Relaxed crystal structures

ZrVO4 (P2/c), relaxed in r2SCAN+U:
{"group": "P2/c", "cell": {"a": 4.865, "b": 5.153, "c": 5.022, "beta": 97}, "sites": [["Zr", "2e", 0, 0.2387, 0.25], ["V", "2f", 0.5, 0.6963, 0.25], ["O", "4g", 0.2377, 0.0811, 0.5958], ["O", "4g", 0.2548, 0.4345, 0.9836]]}

SnVO4 (P-1), relaxed in r2SCAN+U:
{"group": "P-1", "cell": {"a": 4.59, "b": 5.09, "c": 5.563, "alpha": 91.48, "beta": 90.64, "gamma": 92.11}, "sites": [["Sn", "2i", 0.0013, 0.2492, 0.1701], ["V", "2i", 0.492, 0.2569, 0.6515], ["O", "2i", 0.2361, 0.0949, 0.883], ["O", "2i", 0.2394, 0.5989, 0.1277], ["O", "2i", 0.2781, 0.5663, 0.6086], ["O", "2i", 0.2819, 0.0766, 0.3978]]}

PbVO3 (P4mm), relaxed in r2SCAN+U:
{"group": "P4mm", "cell": {"a": 3.79, "c": 4.771}, "sites": [["Pb", "1a", 0, 0, 0], ["V", "1b", 0.5, 0.5, 0.4317], ["O", "1b", 0.5, 0.5, 0.7766], ["O", "2c", 0.5, 0, 0.3068]]}
